Relaxed crystal structures

Bi5S7 (C2/m), relaxed in r2SCAN:
{"group": "C2/m", "cell": {"a": 13.288, "b": 4.131, "c": 11.984, "beta": 105.46}, "sites": [["Bi", "2a", 0, 0, 0], ["Bi", "4i", 0.1203, 0, 0.4359], ["Bi", "4i", 0.3137, 0, 0.1724], ["S", "2d", 0, 0.5, 0.5], ["S", "4i", 0.0475, 0, 0.7861], ["S", "4i", 0.2674, 0, 0.6409], ["S", "4i", 0.3438, 0, 0.9569]]}

Ho5S7 (C2/m), relaxed in r2SCAN:
{"group": "C2/m", "cell": {"a": 12.746, "b": 3.776, "c": 11.529, "beta": 104.6}, "sites": [["Ho", "2a", 0, 0, 0], ["Ho", "4i", 0.1117, 0, 0.4214], ["Ho", "4i", 0.2999, 0, 0.1876], ["S", "2d", 0, 0.5, 0.5], ["S", "4i", 0.0416, 0, 0.7851], ["S", "4i", 0.2592, 0, 0.6471], ["S", "4i", 0.3411, 0, 0.9486]]}

Nd5Te7 (C2/m), relaxed in r2SCAN:
{"group": "C2/m", "cell": {"a": 14.777, "b": 4.368, "c": 13.502, "beta": 104.39}, "sites": [["Nd", "2a", 0, 0, 0], ["Nd", "4i", 0.1142, 0, 0.423], ["Nd", "4i", 0.2993, 0, 0.1878], ["Te", "2d", 0, 0.5, 0.5], ["Te", "4i", 0.0389, 0, 0.7837], ["Te", "4i", 0.2581, 0, 0.65], ["Te", "4i", 0.3394, 0, 0.9512]]}

Lu5Te7 (C2/m), relaxed in r2SCAN:
{"group": "C2/m", "cell": {"a": 14.033, "b": 4.157, "c": 12.942, "beta": 104.11}, "sites": [["Lu", "2a", 0, 0, 0], ["Lu", "4i", 0.1142, 0, 0.4237], ["Lu", "4i", 0.2986, 0, 0.1843], ["Te", "2d", 0, 0.5, 0.5], ["Te", "4i", 0.0383, 0, 0.7842], ["Te", "4i", 0.2572, 0, 0.647], ["Te", "4i", 0.3407, 0, 0.9514]]}

Bi5PS6 (C2/m), relaxed in r2SCAN:
{"group": "C2/m", "cell": {"a": 13.39, "b": 3.997, "c": 11.908, "beta": 104.93}, "sites": [["Bi", "2a", 0, 0, 0], ["Bi", "4i", 0.1182, 0, 0.442], ["Bi", "4i", 0.3181, 0, 0.1899], ["P", "2d", 0, 0.5, 0.5], ["S", "4i", 0.0407, 0, 0.7822], ["S", "4i", 0.259, 0, 0.6497], ["S", "4i", 0.3439, 0, 0.9588]]}

PbBi4S7 (C2/m), relaxed in r2SCAN:
{"group": "C2/m", "cell": {"a": 13.676, "b": 4.041, "c": 12.183, "beta": 107.21}, "sites": [["Pb", "2a", 0, 0, 0], ["Bi", "4i", 0.1205, 0, 0.4368], ["Bi", "4i", 0.3183, 0, 0.1663], ["S", "2d", 0, 0.5, 0.5], ["S", "4i", 0.0435, 0, 0.7818], ["S", "4i", 0.273, 0, 0.6411], ["S", "4i", 0.3359, 0, 0.9549]]}
